Relaxed structures from a DFT study of an O vacancy in a stack of orthorhombic Hf0.5Zr0.5O2 between TiN(111) electrodes

They can include metastable forms and reference structures, such as a clean host or a free molecule. Learned potentials proposed many of the starting structures, and made any amorphous part.

A periodic cell (Hf36N60O143Ti80Zr36, net moment 0.1 μB), relaxed in r2SCAN:
355
Lattice="15.1531 0 0 0 10.5307 0 -2.4378 1.1262 24.9902" pbc="T T T"
Ti 1.095 2.754 0.04
Ti 4.079 2.848 0.02
Ti 10.157 2.768 0.015
Ti 1.096 8.027 0.04
Ti 4.097 8.114 0.012
Ti 2.664 0.174 0.08
Ti 2.654 5.432 0.071
N 7.179 1.087 1.044
N 10.218 6.299 0.998
N 1.111 1.023 1.142
N 10.251 1.023 1.085
N 4.151 1.082 1.123
N 13.254 1.054 1.094
N 2.597 3.676 1.14
N 5.643 3.723 1.071
N 8.689 3.699 1.058
N 11.723 3.665 1.065
N 14.739 3.668 1.1
N 1.112 6.291 1.14
N 4.141 6.343 1.12
N 7.172 6.346 1.059
N 13.238 6.298 1.072
N 2.602 8.943 1.144
N 8.691 8.943 1.064
N 11.743 8.919 1.094
N 14.753 8.939 1.124
N 5.652 8.984 1.093
Ti 10.214 4.585 2.241
Ti 8.69 7.189 2.224
Ti 2.619 1.948 2.337
Ti 8.684 1.932 2.264
Ti 11.737 1.931 2.273
Ti 14.745 1.918 2.322
Ti 5.653 1.957 2.268
Ti 13.243 4.538 2.276
Ti 1.114 4.556 2.327
Ti 4.14 4.574 2.322
Ti 7.179 4.558 2.252
Ti 2.617 7.208 2.337
Ti 5.657 7.227 2.26
Ti 11.733 7.194 2.262
Ti 14.744 7.176 2.324
Ti 1.102 9.828 2.33
Ti 4.154 9.84 2.321
Ti 7.18 9.831 2.26
Ti 10.214 9.837 2.3
Ti 13.245 9.801 2.296
N 5.663 0.201 3.512
N 8.704 0.183 3.501
N 11.732 0.171 3.531
N 7.181 2.818 3.496
N 10.216 2.808 3.507
N 13.234 2.806 3.543
N 8.704 5.445 3.483
N 11.724 5.434 3.508
N 5.66 5.457 3.508
N 4.138 8.072 3.549
N 7.189 8.08 3.495
N 10.217 8.063 3.504
N 13.23 8.065 3.548
N 2.619 0.172 3.571
N 14.744 0.175 3.568
N 1.102 2.806 3.576
N 4.136 2.812 3.554
N 2.619 5.434 3.572
N 14.742 5.434 3.558
N 1.1 8.07 3.575
Ti 7.195 1.032 4.713
Ti 8.708 3.692 4.71
Ti 7.181 6.313 4.7
Ti 10.21 6.336 4.741
Ti 8.701 8.954 4.716
Ti 1.115 1.046 4.841
Ti 13.21 1.032 4.802
Ti 4.134 1.052 4.79
Ti 10.213 1.066 4.756
Ti -0.413 3.692 4.786
Ti 2.636 3.693 4.827
Ti 5.651 3.678 4.756
Ti 11.713 3.689 4.781
Ti 1.123 6.311 4.833
Ti 4.134 6.308 4.796
Ti 13.205 6.296 4.786
Ti -0.412 8.958 4.796
Ti 2.636 8.952 4.82
Ti 5.667 8.956 4.752
Ti 11.714 8.95 4.794
N 5.704 1.947 5.938
N 8.701 1.925 5.928
N 10.21 4.541 5.933
N 7.192 4.58 5.871
N 5.676 7.208 5.929
N 8.698 7.184 5.923
N 10.198 9.812 5.936
N 7.187 9.869 5.903
N -0.429 1.926 6.008
N 2.645 1.902 6.014
N 11.723 1.957 5.968
N 4.163 4.543 5.994
N 1.108 4.569 6.005
N 13.187 4.595 6.001
N -0.435 7.191 5.995
N 2.634 7.168 5.996
N 11.715 7.216 5.967
N 1.097 9.832 6.007
N 4.166 9.816 5.958
N 13.177 9.86 6.009
Ti 7.228 2.87 7.016
Ti 5.734 5.431 7.007
Ti 8.69 5.396 7.04
Ti 7.2 8.12 6.985
Ti 5.655 10.74 7.023
Ti 8.699 10.69 7.048
Ti 1.103 2.822 7.147
Ti 10.219 2.765 7.114
Ti 13.259 2.872 7.105
Ti -0.457 5.427 7.117
Ti 11.637 5.503 7.089
Ti 10.213 8.042 7.109
Ti 1.087 8.084 7.143
Ti 4.202 8.094 7.11
Ti 13.245 8.133 7.098
Ti -0.485 10.691 7.132
Ti 11.622 10.777 7.108
Ti 4.219 2.794 7.151
Ti 2.66 5.386 7.172
Ti 2.681 10.627 7.169
O 5.823 9.012 8.128
O 5.845 3.696 8.197
O 7.17 6.361 8.151
O 1.223 1.114 8.352
O -0.544 3.537 8.44
O 8.714 3.625 8.433
O 1.161 6.401 8.367
O -0.568 8.788 8.437
O 4.244 0.93 8.488
O 9.931 1.026 8.491
O 9.959 6.273 8.468
O 8.712 8.826 8.454
Zr 2.683 2.271 9.556
Zr 10.469 4.481 9.573
Zr 0.757 4.727 9.587
Zr 2.621 7.549 9.572
Zr 10.468 9.761 9.569
Zr 0.728 9.989 9.581
Zr 8.101 1.856 9.724
Zr 13.124 1.716 9.831
Zr 13.101 7.014 9.835
Zr 8.113 7.112 9.77
Zr 4.832 9.66 9.777
Zr 4.935 4.442 9.855
O 6.671 0.599 10.607
O 6.648 3.176 10.714
O 11.743 3.193 10.7
O 6.662 5.844 10.684
O 6.625 8.448 10.686
O 11.718 8.46 10.709
O 11.716 0.558 10.821
O 11.71 5.824 10.816
O 1.794 0.72 11.013
O 1.385 3.273 10.986
O -0.806 5.548 11.033
O 1.318 8.559 11.033
O 9.183 0.505 11.079
O 9.206 3.128 11.118
O 9.177 5.773 11.074
O 1.782 5.986 11.051
O -0.803 10.8 11.073
O 4.017 2.911 11.163
O 3.947 8.143 11.242
O 9.181 8.378 11.174
O -1.108 2.791 11.449
O 14.002 8.039 11.484
O 4.397 10.683 11.6
O 4.442 5.408 11.744
Hf 7.747 9.748 11.929
Hf 5.541 1.795 11.993
Hf 10.576 1.841 12.047
Hf 12.915 4.406 12.035
Hf 7.749 4.472 11.957
Hf 5.524 7.101 12
Hf 10.58 7.102 12.069
Hf 12.902 9.675 12.055
Hf 0.492 1.782 12.21
Hf 2.717 4.446 12.186
Hf 0.479 7.064 12.234
Hf 2.716 9.683 12.165
O 6.897 0.665 13.235
O 6.47 3.287 13.245
O 6.466 8.578 13.237
O 11.9 0.614 13.316
O 11.523 3.26 13.284
O 6.874 5.941 13.254
O 11.903 5.879 13.31
O 11.514 8.526 13.296
O 1.442 3.155 13.476
O 1.788 5.787 13.523
O 1.457 8.402 13.512
O 1.783 11.04 13.502
O 8.853 3.995 13.74
O 9.526 1.363 13.79
O 9.515 6.617 13.793
O 8.841 9.265 13.751
O -0.601 1.273 13.921
O 4.524 1.396 13.892
O -1.251 3.966 13.862
O 3.772 3.958 13.949
O -0.609 6.532 13.933
O 3.83 9.128 13.909
O -1.25 9.231 13.875
Zr 5.454 4.878 14.524
Zr 5.457 10.13 14.542
Zr 7.833 2.243 14.558
Zr 12.897 2.198 14.619
Zr 10.508 4.836 14.593
Zr 7.81 7.506 14.554
Zr 12.894 7.471 14.626
Zr 10.493 10.104 14.592
Zr 2.842 2.161 14.739
Zr 2.874 7.381 14.743
Zr 0.387 4.789 14.774
Zr 0.405 10.048 14.765
O 6.862 0.841 15.844
O 6.481 3.49 15.841
O 6.481 8.755 15.835
O 11.878 0.848 15.897
O 11.523 3.475 15.872
O 6.886 6.086 15.861
O 11.877 6.112 15.888
O 11.516 8.744 15.874
O 1.76 0.864 16.017
O 1.433 3.482 16.04
O 1.74 6.129 16.031
O 1.421 8.76 16.064
O 8.879 2.818 16.333
O 4.389 5.464 16.285
O 8.868 8.081 16.335
O 4.425 10.702 16.331
O -1.225 2.807 16.403
O 9.505 5.423 16.379
O -1.237 8.067 16.413
O 3.824 8.082 16.44
O 9.49 10.702 16.374
O 3.83 2.817 16.456
O -0.634 5.439 16.498
O -0.631 10.707 16.492
Hf 5.506 1.891 17.093
Hf 10.513 1.897 17.136
Hf 7.827 4.516 17.121
Hf 5.502 7.149 17.06
Hf 10.509 7.165 17.124
Hf 7.822 9.789 17.12
Hf 2.803 4.55 17.218
Hf 12.852 4.518 17.169
Hf 2.804 9.807 17.222
Hf 12.852 9.787 17.169
Hf 0.412 1.895 17.265
Hf 0.411 7.168 17.276
O 6.497 3.228 18.398
O 11.5 3.263 18.435
O 6.82 5.872 18.42
O 11.852 5.896 18.442
O 6.48 8.497 18.401
O 11.497 8.524 18.432
O 6.822 11.141 18.433
O 1.736 5.81 18.531
O 1.741 11.08 18.521
O 11.847 11.156 18.455
O 1.432 3.185 18.595
O 1.439 8.448 18.607
O 4.416 6.591 18.732
O 4.429 1.334 18.77
O 9.468 1.383 18.878
O -1.27 3.979 18.913
O 3.829 3.953 18.913
O 8.83 3.992 18.923
O 9.466 6.632 18.862
O -1.267 9.247 18.912
O 3.828 9.219 18.922
O 8.828 9.263 18.885
O -0.63 1.346 19.009
O -0.63 6.612 19.017
Zr 7.829 2.224 19.735
Zr 12.86 2.243 19.722
Zr 5.449 4.868 19.66
Zr 10.472 4.89 19.693
Zr 7.825 7.475 19.691
Zr 12.853 7.512 19.718
Zr 5.437 10.143 19.677
Zr 10.459 10.145 19.705
Zr 2.877 2.16 19.769
Zr 0.372 4.809 19.796
Zr 2.898 7.415 19.771
Zr 0.379 10.073 19.79
O 1.694 0.956 21.038
O 6.426 3.546 20.99
O 11.406 3.543 21.058
O 4.188 5.788 21.091
O 6.758 6.148 21.091
O 1.699 6.219 21.054
O 11.872 6.174 21.061
O 6.419 8.786 21.051
O 11.432 8.817 21.056
O 4.176 11.044 21.119
O 6.73 11.427 21.096
O 11.895 11.443 21.087
O 1.403 3.596 21.245
O 8.91 8.2 21.324
O 1.39 8.86 21.251
O -1.268 2.978 21.406
O 3.866 3.096 21.419
O 9.394 5.617 21.378
O -1.261 8.241 21.405
O 3.857 8.344 21.427
O 9.411 10.909 21.363
O 8.838 2.923 21.471
O -0.724 5.525 21.492
O -0.71 10.792 21.491
Hf 7.883 9.8 22.115
Hf 0.278 1.942 22.174
Hf 5.327 2.001 22.211
Hf 7.866 4.612 22.164
Hf 2.845 4.745 22.226
Hf 0.269 7.195 22.186
Hf 5.342 7.233 22.211
Hf 2.826 9.972 22.217
Hf 10.479 2.009 22.263
Hf 12.784 4.641 22.275
Hf 10.457 7.259 22.269
Hf 12.807 9.891 22.259
O 12.205 3.04 23.624
O 4.606 5.683 23.596
O 11.076 5.656 23.588
O 12.231 8.314 23.627
O 10.976 10.949 23.623
O 4.741 11.067 23.639
O 6.353 3.057 23.652
O 1.63 5.753 23.665
O 1.629 11.034 23.654
O 7.774 11.001 23.763
O 0.202 3.054 23.853
O 0.213 8.331 23.855
Ti 10.785 3.932 24.918
Ti 4.73 4.017 24.914
Ti 9.316 6.507 24.914
Ti 6.2 6.582 24.916
Ti 10.843 9.203 24.934
Ti 4.685 9.285 24.913
Ti 9.338 1.21 24.988
Ti 3.212 1.303 24.978
Ti 6.315 1.278 24.985
Ti 12.327 1.3 24.964
Ti 3.225 6.596 24.96
Ti 12.343 6.572 24.952
Ti 7.797 9.218 24.986

A periodic cell (Hf36N60O143Ti80Zr36, net moment 1.1 μB), relaxed in r2SCAN:
355
Lattice="15.1531 0 0 0 10.5307 0 -2.4378 1.1262 24.9902" pbc="T T T"
Ti 11.753 0.047 -0.001
Ti 8.718 0.112 0.001
Ti 1.069 2.711 0.046
Ti 10.133 2.727 0.017
Ti 4.06 2.81 0.026
Ti 1.072 7.986 0.043
Ti 4.076 8.077 0.018
Ti 2.637 0.128 0.082
Ti 2.629 5.389 0.072
N 10.19 6.255 0.998
N 1.089 0.977 1.149
N 4.121 1.039 1.129
N 7.151 1.047 1.053
N 10.223 0.98 1.087
N 13.23 1.012 1.094
N 2.574 3.631 1.146
N 11.701 3.624 1.066
N 14.717 3.626 1.103
N 5.615 3.682 1.081
N 8.664 3.655 1.062
N 1.09 6.245 1.145
N 4.113 6.3 1.127
N 7.144 6.307 1.066
N 13.214 6.256 1.07
N 5.623 8.942 1.104
N 8.663 8.899 1.068
N 11.715 8.874 1.09
N 14.731 8.895 1.126
N 2.579 8.897 1.153
Ti 10.185 4.537 2.24
Ti 8.665 7.148 2.232
Ti 2.595 1.902 2.345
Ti 5.624 1.915 2.273
Ti 8.659 1.89 2.273
Ti 11.713 1.884 2.273
Ti 14.718 1.872 2.324
Ti 1.092 4.506 2.336
Ti 4.112 4.53 2.337
Ti 7.152 4.513 2.259
Ti 13.22 4.491 2.28
Ti 11.708 7.146 2.261
Ti 14.717 7.129 2.318
Ti 2.594 7.162 2.345
Ti 5.627 7.182 2.268
Ti 1.079 9.781 2.34
Ti 4.125 9.794 2.336
Ti 7.149 9.787 2.271
Ti 10.185 9.79 2.301
Ti 13.222 9.754 2.298
N 7.152 2.772 3.504
N 10.187 2.762 3.509
N 13.21 2.752 3.546
N 5.628 5.413 3.518
N 8.677 5.402 3.487
N 11.696 5.387 3.508
N 7.157 8.036 3.506
N 10.19 8.017 3.505
N 13.206 8.011 3.546
N 5.63 10.683 3.525
N 8.678 10.666 3.505
N 11.704 10.652 3.532
N 1.077 2.749 3.586
N 4.104 2.765 3.568
N 2.591 5.382 3.585
N 14.719 5.376 3.56
N 1.076 8.013 3.583
N 4.107 8.027 3.564
N 2.589 10.648 3.587
N 14.722 10.649 3.576
Ti 7.169 0.978 4.706
Ti 8.681 3.655 4.718
Ti 7.143 6.262 4.701
Ti 10.184 6.292 4.747
Ti 8.677 8.907 4.729
Ti 1.084 0.994 4.845
Ti 4.092 1.003 4.798
Ti 10.187 1.023 4.761
Ti 13.187 0.966 4.795
Ti -0.434 3.629 4.796
Ti 5.624 3.629 4.761
Ti 11.683 3.637 4.768
Ti 13.19 6.236 4.785
Ti 1.084 6.251 4.821
Ti 4.094 6.259 4.824
Ti -0.439 8.894 4.796
Ti 5.635 8.895 4.769
Ti 11.682 8.893 4.787
Ti 2.594 3.643 4.856
Ti 2.6 8.898 4.855
N 5.669 1.9 5.943
N 8.688 1.873 5.931
N 7.164 4.532 5.871
N 10.187 4.495 5.939
N 8.683 7.136 5.931
N 7.155 9.826 5.911
N 10.18 9.767 5.943
N -0.449 1.848 6.017
N 2.609 1.838 6.026
N 11.69 1.896 5.963
N 1.071 4.488 6.044
N 4.122 4.502 6.029
N 13.161 4.542 6
N -0.451 7.11 6.001
N 2.601 7.107 6.009
N 5.632 7.17 5.952
N 11.684 7.156 5.96
N 1.062 9.74 6.045
N 4.121 9.771 5.989
N 13.162 9.799 6.011
Ti 7.224 2.808 7.002
Ti 8.651 5.347 7.042
Ti 5.71 5.394 7
Ti 13.209 8.046 7.05
Ti 7.186 8.063 6.979
Ti 5.606 10.702 7.02
Ti 10.208 2.727 7.143
Ti 13.213 2.795 7.05
Ti -0.461 5.341 7.126
Ti 11.614 5.442 7.086
Ti 10.21 8.006 7.147
Ti -0.48 10.611 7.14
Ti 8.672 10.63 7.062
Ti 11.61 10.707 7.106
Ti 1.085 2.714 7.19
Ti 4.168 2.751 7.162
Ti 2.588 5.364 7.199
Ti 1.071 7.934 7.154
Ti 4.15 8.052 7.173
Ti 2.61 10.572 7.213
O 5.833 8.996 8.131
O 5.819 3.627 8.161
O 7.147 6.308 8.184
O 8.689 3.603 8.439
O -0.588 8.635 8.448
O 8.689 8.811 8.445
O 4.277 0.9 8.493
O 1.098 1.008 8.47
O 9.955 1.002 8.472
O -0.636 3.441 8.464
O 9.945 6.243 8.45
O 1.039 6.263 8.503
Zr 2.755 2.108 9.556
Zr 10.455 4.521 9.612
Zr 10.453 9.794 9.602
Zr 8.165 1.843 9.698
Zr 8.147 7.124 9.748
Zr 2.814 7.205 9.674
Zr 13.152 1.976 9.776
Zr 0.543 4.579 9.797
Zr 13.09 7.266 9.785
Zr 5.021 9.621 9.839
Zr 0.44 9.92 9.751
Zr 5.176 4.433 9.878
O 6.68 0.563 10.622
O 6.733 3.139 10.71
O 6.67 5.806 10.707
O 6.687 8.421 10.667
O 11.737 0.694 10.783
O 11.827 3.319 10.77
O 11.701 5.954 10.784
O 11.782 8.589 10.792
O 1.683 3.276 10.927
O 4.051 5.883 10.851
O 1.571 8.507 10.864
O 1.718 0.636 11.015
O -0.894 5.871 10.998
O 9.206 0.547 11.12
O -0.833 0.61 11.059
O 9.26 3.187 11.104
O 9.183 5.825 11.109
O 1.622 5.879 11.114
O 9.233 8.435 11.138
O 4.147 3.097 11.157
O -0.819 3.23 11.22
O 4.061 8.336 11.239
O -0.891 8.485 11.227
O 4.278 10.887 11.426
Hf 7.772 9.742 11.939
Hf 5.58 1.814 12.002
Hf 10.601 1.92 12.049
Hf 7.77 4.492 12.006
Hf 12.932 4.575 12.049
Hf 5.476 6.956 12.043
Hf 10.59 7.173 12.082
Hf 12.912 9.85 12.058
Hf 0.571 1.938 12.169
Hf 0.471 7.172 12.16
Hf 2.752 9.744 12.18
Hf 3.025 4.678 12.299
O 6.911 0.676 13.231
O 6.442 8.606 13.213
O 11.93 0.71 13.321
O 6.546 3.276 13.277
O 11.573 3.35 13.288
O 7.011 6.047 13.258
O 11.941 5.976 13.311
O 11.563 8.622 13.295
O 1.482 3.308 13.446
O 1.438 8.544 13.428
O 1.83 0.647 13.485
O 1.865 5.947 13.541
O 8.863 9.297 13.74
O -0.584 1.38 13.819
O 9.56 1.409 13.788
O -1.207 4.039 13.822
O 8.897 4.037 13.76
O -0.603 6.616 13.818
O 9.576 6.684 13.823
O -1.215 9.307 13.826
O 4.54 1.412 13.855
O 3.832 9.204 13.896
O 3.791 3.972 14.05
Zr 5.511 4.952 14.465
Zr 7.867 2.262 14.591
Zr 12.924 2.281 14.627
Zr 10.529 4.907 14.606
Zr 12.916 7.549 14.633
Zr 7.812 7.556 14.552
Zr 5.496 10.164 14.554
Zr 10.512 10.164 14.595
Zr 2.857 2.222 14.727
Zr 0.45 4.868 14.727
Zr 2.859 7.469 14.73
Zr 0.43 10.152 14.729
O 6.878 0.859 15.845
O 6.501 8.786 15.841
O 11.892 0.91 15.891
O 6.507 3.495 15.852
O 11.557 3.539 15.878
O 6.911 6.114 15.866
O 11.897 6.183 15.887
O 11.546 8.809 15.874
O 1.763 0.924 16.01
O 1.447 3.552 16.026
O 1.749 6.198 16.026
O 1.455 8.819 15.999
O 4.387 5.541 16.227
O 8.91 2.856 16.346
O 8.894 8.126 16.342
O 4.438 10.749 16.319
O -1.199 2.859 16.389
O -0.631 5.502 16.432
O 9.526 5.457 16.392
O -1.2 8.13 16.384
O 3.852 8.136 16.425
O 9.502 10.745 16.365
O -0.63 10.772 16.435
O 3.835 2.843 16.48
Hf 5.524 1.932 17.095
Hf 10.537 1.94 17.146
Hf 7.836 4.542 17.125
Hf 5.514 7.173 17.06
Hf 10.52 7.206 17.13
Hf 7.846 9.817 17.133
Hf 2.847 4.601 17.199
Hf 12.886 4.573 17.169
Hf 2.825 9.849 17.21
Hf 12.877 9.838 17.169
Hf 0.432 1.949 17.267
Hf 0.421 7.207 17.273
O 6.515 3.253 18.414
O 11.526 3.296 18.436
O 6.826 5.894 18.425
O 11.87 5.928 18.442
O 6.498 8.521 18.404
O 11.522 8.557 18.428
O 6.839 11.167 18.434
O 1.745 5.836 18.518
O 1.753 11.111 18.511
O 11.865 11.187 18.453
O 1.449 3.213 18.596
O 1.462 8.482 18.577
O 4.414 6.602 18.71
O 4.446 1.358 18.772
O 9.486 1.409 18.877
O -1.238 4 18.896
O 3.846 3.983 18.904
O 8.847 4.016 18.929
O 9.482 6.66 18.862
O 3.844 9.242 18.909
O -1.236 9.266 18.891
O 8.848 9.289 18.89
O -0.622 1.365 18.99
O -0.624 6.631 18.994
Zr 12.874 2.268 19.725
Zr 5.465 4.88 19.672
Zr 10.489 4.914 19.694
Zr 7.839 7.492 19.698
Zr 12.863 7.535 19.719
Zr 5.452 10.163 19.674
Zr 10.478 10.171 19.712
Zr 2.893 2.182 19.764
Zr 7.85 2.245 19.75
Zr 0.399 4.828 19.793
Zr 2.913 7.437 19.765
Zr 0.4 10.097 19.788
O 1.71 0.969 21.034
O 6.441 3.564 21.01
O 1.716 6.232 21.048
O 11.447 8.834 21.05
O 11.42 3.558 21.054
O 4.2 5.811 21.085
O 6.771 6.167 21.093
O 11.888 6.191 21.063
O 6.431 8.799 21.052
O 4.182 11.055 21.109
O 6.738 11.441 21.097
O 11.907 11.459 21.087
O 1.413 3.607 21.247
O 1.402 8.87 21.24
O 8.929 8.212 21.325
O -1.254 2.993 21.404
O 3.885 3.117 21.407
O 9.408 5.636 21.371
O -1.247 8.257 21.4
O 3.873 8.36 21.418
O 9.416 10.929 21.359
O 8.856 2.942 21.481
O -0.717 5.54 21.481
O -0.703 10.807 21.482
Hf 7.897 9.807 22.112
Hf 0.293 1.951 22.169
Hf 5.323 1.996 22.211
Hf 7.886 4.638 22.169
Hf 2.864 4.759 22.235
Hf 0.281 7.202 22.179
Hf 5.353 7.241 22.218
Hf 2.844 9.98 22.226
Hf 10.497 2.023 22.276
Hf 12.792 4.65 22.279
Hf 10.472 7.27 22.284
Hf 12.815 9.899 22.263
O 12.186 3.017 23.614
O 11.076 5.629 23.576
O 4.577 5.655 23.593
O 12.208 8.289 23.614
O 10.973 10.925 23.613
O 4.701 11.039 23.628
O 6.319 3.018 23.676
O 1.609 5.725 23.663
O 1.606 11.005 23.653
O 7.742 10.977 23.77
O 0.182 3.017 23.864
O 0.194 8.296 23.863
Ti 10.763 3.892 24.919
Ti 4.705 3.978 24.922
Ti 6.169 6.541 24.921
Ti 9.293 6.468 24.915
Ti 4.657 9.246 24.923
Ti 10.82 9.165 24.933
Ti 3.185 1.261 24.987
Ti 12.305 1.254 24.971
Ti 12.32 6.529 24.956
Ti 3.197 6.556 24.968
Ti 7.769 9.174 24.976
